Relaxed structures from a DFT study of the reaction Ru(C2H5)Cp(CO)2* → Ru(cyclo[CCHCHCHCH])(C2H5)(CO)2* + H* on Ru(0001) precovered with 10.1 H per nm²

They can include metastable forms and reference structures, such as a clean host or a free molecule. Learned potentials proposed many of the starting structures, and made any amorphous part.

A slab (H16Ru100), relaxed in rev-vdW-DF2 with the first 50 atoms held:
116
Lattice="13.5531 0 0 -6.7765 11.7373 0 0 0 25" pbc="T T F"
Ru 0 1.565 6
Ru 2.711 1.565 6
Ru 5.421 1.565 6
Ru 8.132 1.565 6
Ru 10.842 1.565 6
Ru -1.355 3.912 6
Ru 1.355 3.912 6
Ru 4.066 3.912 6
Ru 6.777 3.912 6
Ru 9.487 3.912 6
Ru -2.711 6.26 6
Ru 0 6.26 6
Ru 2.711 6.26 6
Ru 5.421 6.26 6
Ru 8.132 6.26 6
Ru -4.066 8.607 6
Ru -1.355 8.607 6
Ru 1.355 8.607 6
Ru 4.066 8.607 6
Ru 6.776 8.607 6
Ru -5.421 10.955 6
Ru -2.711 10.955 6
Ru 0 10.955 6
Ru 2.711 10.955 6
Ru 5.421 10.955 6
Ru 1.355 0.782 8.138
Ru 4.066 0.782 8.138
Ru 6.777 0.782 8.138
Ru 9.487 0.782 8.138
Ru 12.198 0.782 8.138
Ru 0 3.13 8.138
Ru 2.711 3.13 8.138
Ru 5.421 3.13 8.138
Ru 8.132 3.13 8.138
Ru 10.843 3.13 8.138
Ru -1.355 5.477 8.138
Ru 1.355 5.477 8.138
Ru 4.066 5.477 8.138
Ru 6.777 5.477 8.138
Ru 9.487 5.477 8.138
Ru -2.711 7.825 8.138
Ru 0 7.825 8.138
Ru 2.711 7.825 8.138
Ru 5.421 7.825 8.138
Ru 8.132 7.825 8.138
Ru -4.066 10.172 8.138
Ru -1.355 10.172 8.138
Ru 1.355 10.172 8.138
Ru 4.066 10.172 8.138
Ru 6.777 10.172 8.138
Ru 0.004 1.563 10.27
Ru 2.714 1.562 10.258
Ru 5.422 1.563 10.264
Ru 8.13 1.568 10.261
Ru 10.844 1.565 10.276
Ru -1.353 3.912 10.271
Ru 1.358 3.909 10.268
Ru 4.066 3.913 10.255
Ru 6.773 3.915 10.272
Ru 9.486 3.913 10.269
Ru -2.712 6.26 10.257
Ru 0.001 6.262 10.267
Ru 2.71 6.261 10.262
Ru 5.421 6.259 10.253
Ru 8.13 6.261 10.261
Ru -4.066 8.606 10.268
Ru -1.363 8.61 10.258
Ru 1.354 8.609 10.269
Ru 4.07 8.603 10.267
Ru 6.779 8.605 10.257
Ru -5.417 10.951 10.257
Ru -2.712 10.954 10.267
Ru -0.003 10.952 10.251
Ru 2.713 10.951 10.262
Ru 5.427 10.953 10.268
Ru 4.056 0.781 12.326
Ru -2.706 7.835 12.323
Ru -0.033 7.829 12.342
Ru 8.141 7.829 12.328
Ru -4.048 10.162 12.325
Ru -1.374 10.161 12.348
Ru 1.39 0.76 12.364
Ru 6.767 0.768 12.362
Ru 9.483 0.78 12.359
Ru 12.204 0.781 12.393
Ru 0 3.127 12.395
Ru 2.733 3.101 12.364
Ru 5.402 3.093 12.366
Ru 8.131 3.107 12.387
Ru 10.845 3.13 12.395
Ru -1.371 5.509 12.365
Ru 1.336 5.486 12.393
Ru 4.082 5.468 12.385
Ru 6.797 5.511 12.366
Ru 9.486 5.514 12.363
Ru 2.689 7.838 12.391
Ru 5.46 7.82 12.366
Ru 1.338 10.187 12.363
Ru 4.046 10.182 12.39
Ru 6.81 10.152 12.363
H 1.399 2.321 13.419
H 6.741 2.316 13.436
H 9.469 2.341 13.436
H -1.348 2.351 13.441
H -0.003 4.716 13.424
H 2.732 4.689 13.404
H 5.409 4.702 13.407
H 8.128 4.743 13.415
H -2.719 4.752 13.424
H 4.081 7.032 13.4
H 1.333 7.052 13.427
H 2.69 9.395 13.439
H 5.459 9.367 13.411
H -0.037 10.944 13.443
H -6.727 11.705 13.417
H 4.053 11.723 13.433
